Relaxed structures from a DFT study of SiH3SiHSiH3 adsorbed on Si-terminated CoSi2(111) precovered with 6.3 CH2CHCH2 per nm²

They can include metastable forms and reference structures, such as a clean host or a free molecule. Learned potentials proposed many of the starting structures, and made any amorphous part.

A slab (C21Co36H42Si75), relaxed in rev-vdW-DF2 with the first 54 atoms held:
174
Lattice="11.3475 0 0 -5.6737 9.8272 0 0 0 32.5" pbc="T T F"
Si 0 2.184 6
Si 3.783 2.184 6
Si 7.565 2.184 6
Si -1.891 5.46 6
Si 1.891 5.46 6
Si 5.674 5.46 6
Si -3.782 8.735 6
Si 0 8.735 6
Si 3.783 8.735 6
Co 1.891 1.092 6.772
Co 5.674 1.092 6.772
Co 9.456 1.092 6.772
Co 0 4.368 6.772
Co 3.783 4.368 6.772
Co 7.565 4.368 6.772
Co -1.891 7.643 6.772
Co 1.891 7.643 6.772
Co 5.674 7.643 6.772
Si 0 0 7.544
Si 3.783 0 7.544
Si 7.565 0 7.544
Si -1.891 3.276 7.544
Si 1.891 3.276 7.544
Si 5.674 3.276 7.544
Si -3.783 6.552 7.544
Si 0 6.552 7.544
Si 3.783 6.552 7.544
Si 1.891 1.092 9.088
Si 5.674 1.092 9.088
Si 9.456 1.092 9.088
Si 0 4.368 9.088
Si 3.783 4.368 9.088
Si 7.565 4.368 9.088
Si -1.891 7.643 9.088
Si 1.891 7.643 9.088
Si 5.674 7.643 9.088
Co 0 0 9.861
Co 3.783 0 9.861
Co 7.565 0 9.861
Co -1.891 3.276 9.861
Co 1.891 3.276 9.861
Co 5.674 3.276 9.861
Co -3.783 6.552 9.861
Co 0 6.552 9.861
Co 3.783 6.552 9.861
Si 0 2.184 10.633
Si 3.783 2.184 10.633
Si 7.565 2.184 10.633
Si -1.891 5.46 10.633
Si 1.891 5.46 10.633
Si 5.674 5.46 10.633
Si -3.782 8.735 10.633
Si 0 8.735 10.633
Si 3.783 8.735 10.633
Si 5.656 3.254 12.136
Si 3.796 6.529 12.13
Si 1.905 9.822 12.119
Si 1.852 3.236 12.151
Si -1.887 3.303 12.166
Si -3.748 6.538 12.164
Si -0.055 6.505 12.172
Si -5.65 9.804 12.164
Si -1.938 9.781 12.162
Co 1.862 5.419 12.924
Co -0.022 8.714 12.857
Co 3.718 2.136 12.997
Co 7.524 2.157 12.996
Co 5.657 5.423 13.015
Co 3.762 8.702 13
Co -0.037 2.184 13.068
Co -3.748 8.672 13.149
Co -1.899 5.486 13.19
Si 1.852 7.615 13.437
Si 5.639 1.05 13.486
Si 9.428 1.067 13.514
Si 3.758 4.343 13.515
Si 5.659 7.619 13.543
Si 1.852 1.059 13.609
Si 7.554 4.339 13.561
Si 0.028 4.393 13.695
Si -1.77 7.702 13.835
Si 0.431 8.976 15.137
Si 4.437 2.533 15.222
Si 2.505 5.757 15.213
Si 8.152 2.469 15.279
Si 0.639 2.569 15.35
Si 6.3 5.789 15.311
Si 4.396 9.07 15.301
Si -1.299 5.808 15.493
Co 2.472 8.005 15.509
Si -3.154 9.068 15.469
Co 6.286 1.349 15.599
Co 10.11 1.44 15.589
Co 4.421 4.715 15.639
Co 6.289 7.979 15.644
Co 2.55 1.473 15.696
Co 8.181 4.656 15.688
Co 0.636 4.75 16.016
Co -1.305 7.983 16.253
Si 8.165 0.32 16.589
Si -1.35 3.529 16.637
Si 6.27 3.575 16.634
Si 0.766 6.901 16.569
Si 4.354 6.896 16.599
Si 0.608 0.378 16.671
Si 4.413 0.5 16.693
Si 2.611 3.612 16.654
Si -3.288 6.82 16.762
H 0.726 8.878 17.818
C 0.071 7.99 17.864
C 0.591 4.446 18.129
C -0.559 3.481 18.371
C 1.978 3.902 18.442
H 6.548 5.934 18.359
H 2.792 6.528 18.364
C 3.773 7.038 18.444
C -1.193 8.335 18.37
H 9.598 0.125 18.489
C 8.601 0.592 18.472
H 6.818 2.215 18.511
H -0.173 2.459 18.462
C 6.291 3.182 18.519
H 8.792 1.676 18.555
H 0.392 5.413 18.613
C 7.476 6.501 18.563
H 3.53 8.095 18.591
H 5.682 8.858 18.58
H -3.971 9.297 18.619
C -4.982 9.726 18.569
C -1.351 9.826 18.56
H 4.175 2.557 18.677
H -1.826 7.632 18.91
H 3.36 0.307 18.978
H 1.947 2.978 19.042
H 2.619 4.626 18.964
H -2.531 4.836 19.038
H 6.939 3.877 19.073
H -4.198 7.425 19.053
H 5.123 0.425 19.184
C 5.006 2.982 19.248
H -1.137 3.694 19.281
C -3.016 5.707 19.48
H 4.769 5.452 19.605
C 4.496 6.509 19.629
C 7.823 0.121 19.655
H 1.859 8.893 19.677
C 0.443 0.706 19.798
H -0.579 1.066 19.957
H 1.112 6.867 20.376
C 4.818 3.231 20.548
H 2.367 0.581 20.721
C 7.52 0.886 20.712
C 4.769 7.218 20.732
C 1.335 0.937 20.771
H 7.795 1.943 20.754
C -2.837 5.967 20.782
H 4.498 8.273 20.828
H 3.86 3.034 21.033
H 5.612 3.657 21.17
H -3.318 6.824 21.261
H -2.22 5.322 21.411
H -1.456 8.882 21.422
H 6.986 0.486 21.576
H 5.276 6.76 21.584
H 1.052 1.486 21.669
H -0.29 3.918 21.794
Si 1.002 6.848 21.869
H 2.047 3.88 22.421
H 2.275 7.388 22.44
Si 0.765 4.629 22.583
Si -0.759 8.246 22.58
H -1.765 7.492 23.388
H -0.205 9.334 23.444
H 0.373 4.586 24.024

A slab (C21Co36H42Si75), relaxed in rev-vdW-DF2 with the first 54 atoms held:
174
Lattice="11.3475 0 0 -5.6737 9.8272 0 0 0 32.5" pbc="T T F"
Si 0 2.184 6
Si 3.783 2.184 6
Si 7.565 2.184 6
Si -1.891 5.46 6
Si 1.891 5.46 6
Si 5.674 5.46 6
Si -3.782 8.735 6
Si 0 8.735 6
Si 3.783 8.735 6
Co 1.891 1.092 6.772
Co 5.674 1.092 6.772
Co 9.456 1.092 6.772
Co 0 4.368 6.772
Co 3.783 4.368 6.772
Co 7.565 4.368 6.772
Co -1.891 7.643 6.772
Co 1.891 7.643 6.772
Co 5.674 7.643 6.772
Si 0 0 7.544
Si 3.783 0 7.544
Si 7.565 0 7.544
Si -1.891 3.276 7.544
Si 1.891 3.276 7.544
Si 5.674 3.276 7.544
Si -3.783 6.552 7.544
Si 0 6.552 7.544
Si 3.783 6.552 7.544
Si 1.891 1.092 9.088
Si 5.674 1.092 9.088
Si 9.456 1.092 9.088
Si 0 4.368 9.088
Si 3.783 4.368 9.088
Si 7.565 4.368 9.088
Si -1.891 7.643 9.088
Si 1.891 7.643 9.088
Si 5.674 7.643 9.088
Co 0 0 9.861
Co 3.783 0 9.861
Co 7.565 0 9.861
Co -1.891 3.276 9.861
Co 1.891 3.276 9.861
Co 5.674 3.276 9.861
Co -3.783 6.552 9.861
Co 0 6.552 9.861
Co 3.783 6.552 9.861
Si 0 2.184 10.633
Si 3.783 2.184 10.633
Si 7.565 2.184 10.633
Si -1.891 5.46 10.633
Si 1.891 5.46 10.633
Si 5.674 5.46 10.633
Si -3.782 8.735 10.633
Si 0 8.735 10.633
Si 3.783 8.735 10.633
Si 5.656 3.254 12.136
Si 3.797 6.529 12.13
Si 1.906 9.822 12.119
Si 1.852 3.236 12.151
Si -1.886 3.303 12.167
Si -3.747 6.538 12.164
Si -0.054 6.505 12.172
Si -5.649 9.804 12.164
Si -1.937 9.781 12.162
Co 1.863 5.419 12.923
Co -0.021 8.714 12.857
Co 3.719 2.136 12.997
Co 7.525 2.157 12.996
Co 5.658 5.423 13.016
Co 3.763 8.702 13
Co -0.037 2.184 13.069
Co -3.748 8.672 13.149
Co -1.898 5.486 13.19
Si 1.853 7.615 13.437
Si 5.639 1.05 13.486
Si 9.429 1.067 13.514
Si 3.759 4.343 13.515
Si 5.66 7.619 13.543
Si 1.853 1.059 13.609
Si 7.555 4.339 13.561
Si 0.029 4.394 13.696
Si -1.769 7.702 13.835
Si 0.433 8.976 15.137
Si 4.438 2.534 15.223
Si 2.506 5.756 15.213
Si 8.153 2.469 15.28
Si 0.64 2.569 15.35
Si 6.301 5.789 15.311
Si 4.398 9.07 15.301
Si -1.298 5.808 15.494
Co 2.474 8.004 15.509
Si -3.152 9.068 15.469
Co 6.287 1.349 15.599
Co 10.111 1.439 15.589
Co 4.422 4.716 15.639
Co 6.291 7.979 15.644
Co 2.551 1.473 15.697
Co 8.182 4.656 15.689
Co 0.636 4.75 16.017
Co -1.303 7.984 16.253
Si 8.167 0.32 16.589
Si -1.348 3.528 16.638
Si 6.271 3.575 16.635
Si 0.768 6.901 16.569
Si 4.355 6.896 16.6
Si 0.609 0.378 16.671
Si 4.414 0.501 16.693
Si 2.612 3.613 16.655
Si -3.287 6.821 16.761
H 0.729 8.878 17.817
C 0.074 7.992 17.864
C 0.591 4.447 18.129
C -0.555 3.479 18.371
C 1.981 3.908 18.443
H 6.551 5.94 18.365
H 2.792 6.546 18.368
C 3.78 7.043 18.446
C -1.189 8.336 18.37
H 9.602 0.131 18.487
C 8.604 0.594 18.471
H 6.821 2.217 18.512
H -0.166 2.458 18.458
C 6.292 3.183 18.52
C 4.327 0 18.56
H 8.791 1.678 18.555
H 0.389 5.414 18.613
C 7.484 6.501 18.564
H 3.552 8.103 18.596
H 5.689 8.857 18.583
H -3.965 9.301 18.618
C -4.977 9.727 18.569
H 4.176 2.558 18.68
H -1.823 7.633 18.909
H 3.365 0.309 18.981
H 1.952 2.987 19.048
H 2.62 4.636 18.959
H -2.529 4.828 19.022
H 6.939 3.88 19.074
H -4.182 7.426 19.059
H 5.129 0.427 19.183
C 5.008 2.981 19.251
H -1.132 3.688 19.284
C -3.005 5.7 19.471
H 4.763 5.442 19.598
C 4.501 6.502 19.627
C 7.829 0.119 19.655
H 1.869 8.89 19.675
C 0.446 0.709 19.798
H -0.576 1.066 19.958
H 1.106 6.855 20.374
C 4.822 3.226 20.552
H 2.372 0.592 20.719
C 7.526 0.881 20.713
C 4.785 7.203 20.731
C 1.339 0.944 20.769
H 7.797 1.94 20.755
C -2.811 5.955 20.772
H 4.528 8.261 20.833
H 3.865 3.028 21.037
H 5.617 3.65 21.173
H -3.283 6.813 21.259
H -2.191 5.305 21.393
H -1.442 8.89 21.427
H 6.995 0.48 21.577
H 5.29 6.736 21.58
H 1.055 1.495 21.666
H -0.274 3.922 21.856
Si 1.014 6.854 21.868
H 2.077 3.892 22.429
H 2.289 7.41 22.419
Si 0.798 4.642 22.612
Si -0.75 8.247 22.583
H -1.76 7.488 23.382
H -0.199 9.329 23.457
H 0.44 4.615 24.063

A slab (C21Co36H42Si75), relaxed in rev-vdW-DF2 with the first 54 atoms held:
174
Lattice="11.3475 0 0 -5.6737 9.8272 0 0 0 32.5" pbc="T T F"
Si 0 2.184 6
Si 3.783 2.184 6
Si 7.565 2.184 6
Si -1.891 5.46 6
Si 1.891 5.46 6
Si 5.674 5.46 6
Si -3.782 8.735 6
Si 0 8.735 6
Si 3.783 8.735 6
Co 1.891 1.092 6.772
Co 5.674 1.092 6.772
Co 9.456 1.092 6.772
Co 0 4.368 6.772
Co 3.783 4.368 6.772
Co 7.565 4.368 6.772
Co -1.891 7.643 6.772
Co 1.891 7.643 6.772
Co 5.674 7.643 6.772
Si 0 0 7.544
Si 3.783 0 7.544
Si 7.565 0 7.544
Si -1.891 3.276 7.544
Si 1.891 3.276 7.544
Si 5.674 3.276 7.544
Si -3.783 6.552 7.544
Si 0 6.552 7.544
Si 3.783 6.552 7.544
Si 1.891 1.092 9.088
Si 5.674 1.092 9.088
Si 9.456 1.092 9.088
Si 0 4.368 9.088
Si 3.783 4.368 9.088
Si 7.565 4.368 9.088
Si -1.891 7.643 9.088
Si 1.891 7.643 9.088
Si 5.674 7.643 9.088
Co 0 0 9.861
Co 3.783 0 9.861
Co 7.565 0 9.861
Co -1.891 3.276 9.861
Co 1.891 3.276 9.861
Co 5.674 3.276 9.861
Co -3.783 6.552 9.861
Co 0 6.552 9.861
Co 3.783 6.552 9.861
Si 0 2.184 10.633
Si 3.783 2.184 10.633
Si 7.565 2.184 10.633
Si -1.891 5.46 10.633
Si 1.891 5.46 10.633
Si 5.674 5.46 10.633
Si -3.782 8.735 10.633
Si 0 8.735 10.633
Si 3.783 8.735 10.633
Si 1.864 3.247 12.148
Si 5.657 3.255 12.135
Si 3.787 6.529 12.133
Si 1.899 9.816 12.119
Si -1.885 3.288 12.153
Si -3.753 6.535 12.161
Si -0.045 6.507 12.162
Si -5.653 9.809 12.152
Si -1.93 9.787 12.152
Co -0.03 8.705 12.886
Co 3.735 2.144 13.004
Co 7.531 2.154 12.995
Co 1.858 5.426 12.972
Co 5.654 5.425 13.018
Co 3.762 8.707 12.994
Co -0.022 2.185 13.062
Co -1.902 5.453 13.145
Co -3.774 8.688 13.1
Si 5.649 1.049 13.487
Si 9.439 1.069 13.503
Si 3.759 4.349 13.529
Si 1.86 7.628 13.465
Si 5.657 7.62 13.535
Si 1.867 1.063 13.592
Si 7.551 4.338 13.552
Si 0.016 4.383 13.668
Si -1.825 7.666 13.727
Si 4.486 2.558 15.223
Si 0.503 9.018 15.184
Si 8.214 2.486 15.262
Si 0.701 2.586 15.326
Si 2.544 5.824 15.254
Si 6.334 5.803 15.306
Si 4.448 9.102 15.296
Si -1.264 5.822 15.45
Si -3.127 9.087 15.418
Co 2.53 8.065 15.526
Co 6.348 1.394 15.578
Co 10.172 1.464 15.556
Co 4.448 4.746 15.634
Co 6.326 7.996 15.621
Co 2.611 1.48 15.668
Co 8.216 4.666 15.666
Co 0.677 4.779 15.954
Co -1.288 7.976 16.097
Si 0.67 0.403 16.649
Si 8.22 0.369 16.617
Si 4.498 0.458 16.635
Si -1.303 3.553 16.595
Si 2.653 3.627 16.63
Si 6.307 3.601 16.626
Si 4.407 6.93 16.608
Si 0.781 6.988 16.598
Si -3.236 6.829 16.712
C 0.613 4.405 18.07
C -0.912 8.239 18.179
C -0.529 3.444 18.323
C 0.491 7.724 18.327
H 9.748 0.29 18.445
H -0.162 2.416 18.414
C 2.008 3.905 18.405
H 6.64 6.114 18.425
H 2.867 6.672 18.422
H 1.202 8.559 18.381
C 8.732 0.712 18.48
H 8.877 1.806 18.479
C 6.288 3.272 18.516
H 0.388 5.367 18.536
C 3.889 7.092 18.47
H -3.823 9.378 18.545
C -1.094 9.714 18.455
C -4.854 9.761 18.541
H 4.243 2.409 18.591
H 6.96 2.401 18.584
C -3.712 6.58 18.551
H 5.848 8.865 18.576
H -1.636 7.598 18.683
H 3.761 8.167 18.65
H 2.617 4.667 18.912
H 3.633 0.12 18.96
H 5.403 0.336 19.031
H 2.002 2.995 19.024
H -2.602 4.749 19.005
H -3.906 7.538 19.046
H 6.784 4.083 19.068
C 5.004 2.916 19.192
H -1.104 3.679 19.229
H 0.67 7.102 19.248
C -2.881 5.716 19.425
H 4.723 5.369 19.549
C 4.61 6.455 19.602
C 8.089 0.307 19.765
C 0.6 0.721 19.79
H -0.416 1.074 19.994
H 2.309 9.062 19.962
C 4.746 3.138 20.484
H 2.556 0.574 20.632
H 7.832 2.235 20.64
C 1.527 0.928 20.734
C 7.726 1.152 20.739
C -2.499 6.026 20.67
C 5.066 7.097 20.684
H 4.971 8.18 20.804
H 3.799 2.84 20.938
H 5.469 3.64 21.135
H 0.146 3.918 21.146
H -2.76 6.984 21.128
H -1.915 5.33 21.274
H 5.569 6.558 21.49
H 7.311 0.785 21.679
H 1.282 1.455 21.657
Si 1.171 6.935 21.655
H -0.132 7.684 21.777
Si 0.858 4.687 22.213
H 2.2 4.059 22.41
H 3.438 8.996 22.729
Si 2.692 7.799 23.219
H 0.07 4.503 23.477
H 3.68 6.736 23.573
H 1.968 8.203 24.468

A slab (C21Co36H42Si75), relaxed in rev-vdW-DF2 with the first 54 atoms held:
174
Lattice="11.3475 0 0 -5.6737 9.8272 0 0 0 32.5" pbc="T T F"
Si 0 2.184 6
Si 3.783 2.184 6
Si 7.565 2.184 6
Si -1.891 5.46 6
Si 1.891 5.46 6
Si 5.674 5.46 6
Si -3.782 8.735 6
Si 0 8.735 6
Si 3.783 8.735 6
Co 1.891 1.092 6.772
Co 5.674 1.092 6.772
Co 9.456 1.092 6.772
Co 0 4.368 6.772
Co 3.783 4.368 6.772
Co 7.565 4.368 6.772
Co -1.891 7.643 6.772
Co 1.891 7.643 6.772
Co 5.674 7.643 6.772
Si 0 0 7.544
Si 3.783 0 7.544
Si 7.565 0 7.544
Si -1.891 3.276 7.544
Si 1.891 3.276 7.544
Si 5.674 3.276 7.544
Si -3.783 6.552 7.544
Si 0 6.552 7.544
Si 3.783 6.552 7.544
Si 1.891 1.092 9.088
Si 5.674 1.092 9.088
Si 9.456 1.092 9.088
Si 0 4.368 9.088
Si 3.783 4.368 9.088
Si 7.565 4.368 9.088
Si -1.891 7.643 9.088
Si 1.891 7.643 9.088
Si 5.674 7.643 9.088
Co 0 0 9.861
Co 3.783 0 9.861
Co 7.565 0 9.861
Co -1.891 3.276 9.861
Co 1.891 3.276 9.861
Co 5.674 3.276 9.861
Co -3.783 6.552 9.861
Co 0 6.552 9.861
Co 3.783 6.552 9.861
Si 0 2.184 10.633
Si 3.783 2.184 10.633
Si 7.565 2.184 10.633
Si -1.891 5.46 10.633
Si 1.891 5.46 10.633
Si 5.674 5.46 10.633
Si -3.782 8.735 10.633
Si 0 8.735 10.633
Si 3.783 8.735 10.633
Si 1.867 3.247 12.146
Si 5.661 3.255 12.133
Si 3.788 6.528 12.133
Si -5.655 9.809 12.15
Si -1.927 9.787 12.15
Si 1.899 9.813 12.119
Si -1.884 3.283 12.151
Si -3.754 6.533 12.159
Si -0.041 6.506 12.16
Co -0.031 8.702 12.9
Co 3.741 2.146 13.003
Co 7.535 2.153 12.996
Co 1.861 5.424 12.981
Co 5.658 5.425 13.019
Co 3.763 8.706 12.994
Co -0.019 2.182 13.058
Co -1.899 5.447 13.135
Co -3.779 8.69 13.089
Si 5.653 1.051 13.485
Si 9.442 1.067 13.505
Si 3.765 4.349 13.527
Si 7.555 4.338 13.55
Si 1.864 7.626 13.467
Si 5.658 7.62 13.536
Si 1.872 1.064 13.585
Si 0.016 4.378 13.661
Si -1.839 7.657 13.706
Si 4.503 2.564 15.218
Si 0.542 9.037 15.194
Si 8.234 2.495 15.261
Si 0.715 2.584 15.319
Si 2.565 5.832 15.255
Si 6.354 5.811 15.302
Si 4.463 9.109 15.298
Si -1.24 5.83 15.439
Si -3.117 9.094 15.404
Co 2.552 8.069 15.521
Co 6.366 1.409 15.569
Co 10.186 1.469 15.555
Co 4.47 4.752 15.625
Co 6.34 8.003 15.619
Co 2.626 1.484 15.657
Co 8.241 4.678 15.657
Co 0.699 4.777 15.933
Co -1.266 7.992 16.052
Si 8.232 0.373 16.616
Si 4.513 0.465 16.622
Si -1.283 3.562 16.596
Si 2.677 3.63 16.615
Si 6.332 3.612 16.619
Si 4.428 6.933 16.613
Si 0.794 6.996 16.594
Si 0.685 0.406 16.652
Si -3.213 6.844 16.7
C 0.648 4.384 18.05
C -0.882 8.235 18.132
C -0.505 3.441 18.322
C 0.513 7.678 18.334
H 9.749 0.233 18.443
H -0.154 2.408 18.411
C 2.037 3.876 18.39
H 6.674 6.135 18.425
H 2.903 6.578 18.419
H 1.243 8.489 18.447
C -1.044 9.713 18.43
C 8.749 0.694 18.481
H 8.937 1.781 18.48
C 6.331 3.29 18.507
H 0.435 5.351 18.504
C -3.677 6.601 18.544
C 3.892 7.072 18.47
H 4.29 2.418 18.57
H 7.011 2.427 18.58
H -1.62 7.616 18.64
H 3.683 8.137 18.633
H 5.892 8.87 18.594
H -3.789 9.426 18.562
C -4.831 9.78 18.55
H 2.642 4.625 18.925
H 3.702 0.114 18.972
H 5.472 0.322 18.989
H 2.025 2.953 18.988
H -2.546 4.779 18.979
H -3.866 7.561 19.039
H 6.819 4.107 19.058
C 5.046 2.927 19.176
H -1.06 3.689 19.237
H 0.609 7.021 19.217
C -2.834 5.74 19.408
H 4.845 5.437 19.592
C 4.639 6.51 19.626
C 8.102 0.321 19.776
C 0.595 0.754 19.784
H -0.439 1.047 19.994
H 2.267 9.085 19.977
C 4.782 3.143 20.468
H 2.569 0.766 20.593
H 7.969 2.263 20.642
C 1.521 1.055 20.704
C -2.443 6.047 20.651
C 5.006 7.204 20.711
C 7.805 1.188 20.752
H 4.8 8.273 20.816
H 3.838 2.833 20.916
H 5.501 3.641 21.126
H -2.718 6.999 21.116
H -1.838 5.359 21.246
H 0.37 4.535 21.319
H -0.144 8.305 21.273
H 5.526 6.72 21.54
H 1.256 1.599 21.612
Si 1.473 5.524 21.614
H 7.387 0.847 21.7
Si 0.545 7.542 22.361
H 1.661 8.397 22.878
H 2.933 3.152 23.181
Si 2.783 4.632 23.339
H 4.149 5.239 23.342
H -0.445 7.358 23.473
H 2.18 4.884 24.689

A slab (C21Co36H42Si75), relaxed in rev-vdW-DF2 with the first 54 atoms held:
174
Lattice="11.3475 0 0 -5.6737 9.8272 0 0 0 32.5" pbc="T T F"
Si 0 2.184 6
Si 3.783 2.184 6
Si 7.565 2.184 6
Si -1.891 5.46 6
Si 1.891 5.46 6
Si 5.674 5.46 6
Si -3.782 8.735 6
Si 0 8.735 6
Si 3.783 8.735 6
Co 1.891 1.092 6.772
Co 5.674 1.092 6.772
Co 9.456 1.092 6.772
Co 0 4.368 6.772
Co 3.783 4.368 6.772
Co 7.565 4.368 6.772
Co -1.891 7.643 6.772
Co 1.891 7.643 6.772
Co 5.674 7.643 6.772
Si 0 0 7.544
Si 3.783 0 7.544
Si 7.565 0 7.544
Si -1.891 3.276 7.544
Si 1.891 3.276 7.544
Si 5.674 3.276 7.544
Si -3.783 6.552 7.544
Si 0 6.552 7.544
Si 3.783 6.552 7.544
Si 1.891 1.092 9.088
Si 5.674 1.092 9.088
Si 9.456 1.092 9.088
Si 0 4.368 9.088
Si 3.783 4.368 9.088
Si 7.565 4.368 9.088
Si -1.891 7.643 9.088
Si 1.891 7.643 9.088
Si 5.674 7.643 9.088
Co 0 0 9.861
Co 3.783 0 9.861
Co 7.565 0 9.861
Co -1.891 3.276 9.861
Co 1.891 3.276 9.861
Co 5.674 3.276 9.861
Co -3.783 6.552 9.861
Co 0 6.552 9.861
Co 3.783 6.552 9.861
Si 0 2.184 10.633
Si 3.783 2.184 10.633
Si 7.565 2.184 10.633
Si -1.891 5.46 10.633
Si 1.891 5.46 10.633
Si 5.674 5.46 10.633
Si -3.782 8.735 10.633
Si 0 8.735 10.633
Si 3.783 8.735 10.633
Si 1.866 3.248 12.146
Si 5.66 3.256 12.133
Si 3.787 6.529 12.133
Si 1.898 9.815 12.119
Si -1.885 3.285 12.151
Si -3.755 6.535 12.159
Si -0.041 6.507 12.16
Si -5.656 9.81 12.15
Si -1.928 9.788 12.15
Co -0.032 8.703 12.898
Co 3.739 2.147 13.003
Co 7.534 2.155 12.996
Co 1.859 5.425 12.982
Co 5.657 5.427 13.019
Co 3.762 8.707 12.995
Co -0.021 2.184 13.059
Co -1.9 5.449 13.136
Co -3.78 8.691 13.091
Si 5.652 1.052 13.485
Si 9.441 1.068 13.505
Si 7.554 4.339 13.55
Si 3.764 4.35 13.528
Si 1.862 7.628 13.467
Si 5.657 7.622 13.537
Si 1.87 1.065 13.585
Si 0.014 4.379 13.661
Si -1.838 7.66 13.709
Si 4.501 2.566 15.219
Si 0.534 9.035 15.194
Si 8.231 2.497 15.261
Si 0.713 2.587 15.32
Si 2.563 5.835 15.256
Si 6.351 5.813 15.302
Si 4.46 9.111 15.299
Si -1.243 5.832 15.44
Si -3.12 9.095 15.406
Co 2.547 8.072 15.521
Co 6.364 1.408 15.568
Co 10.184 1.472 15.556
Co 4.468 4.753 15.626
Co 6.336 8.005 15.621
Co 2.624 1.485 15.657
Co 8.237 4.68 15.658
Co 0.697 4.78 15.933
Co -1.273 7.992 16.06
Si 8.229 0.375 16.617
Si 4.51 0.467 16.623
Si -1.287 3.565 16.596
Si 2.674 3.632 16.614
Si 6.33 3.613 16.619
Si 4.424 6.936 16.615
Si 0.791 6.999 16.596
Si 0.683 0.41 16.653
Si -3.218 6.843 16.704
C 0.646 4.388 18.05
C -0.89 8.239 18.14
C -0.511 3.45 18.323
C 0.506 7.684 18.335
H 9.745 0.232 18.447
H -0.165 2.417 18.42
C 2.034 3.874 18.389
H 6.661 6.117 18.41
H 2.902 6.557 18.418
H 1.234 8.496 18.445
C -1.052 9.718 18.433
C 8.746 0.697 18.483
H 8.938 1.783 18.479
C 6.332 3.282 18.507
H 0.439 5.356 18.505
C -3.7 6.601 18.543
C 3.879 7.075 18.469
H 4.284 2.429 18.585
H 6.992 2.402 18.567
H 3.643 8.136 18.62
H 5.881 8.882 18.598
H -3.795 9.428 18.564
C -4.836 9.788 18.552
H -1.628 7.62 18.651
H 2.64 4.62 18.927
H 3.693 0.122 18.971
H 5.463 0.327 18.994
H 2.018 2.95 18.984
H -2.538 4.806 19.021
H -3.914 7.561 19.026
H 6.843 4.084 19.058
C 5.045 2.943 19.183
H -1.068 3.706 19.235
H 0.609 7.027 19.218
C -2.862 5.762 19.435
H 4.868 5.479 19.617
C 4.634 6.546 19.636
C 8.096 0.33 19.777
C 0.594 0.766 19.784
H -0.44 1.056 19.997
H 2.253 9.095 19.98
C 4.784 3.181 20.472
H 2.571 0.785 20.587
H 7.976 2.275 20.639
C 1.522 1.072 20.7
C -2.521 6.083 20.69
C 4.973 7.263 20.715
C 7.805 1.2 20.753
H 4.737 8.327 20.805
H 3.837 2.886 20.925
H 5.507 3.683 21.122
H -2.832 7.031 21.14
H 0.304 4.578 21.316
H -1.921 5.412 21.308
H -0.231 8.354 21.256
H 1.259 1.618 21.608
Si 1.397 5.58 21.602
H 5.498 6.804 21.555
H 7.384 0.865 21.701
Si 0.45 7.589 22.349
H 1.555 8.447 22.881
H 2.887 3.225 23.165
Si 2.729 4.705 23.32
H 4.09 5.32 23.311
H -0.551 7.396 23.449
H 2.133 4.957 24.673
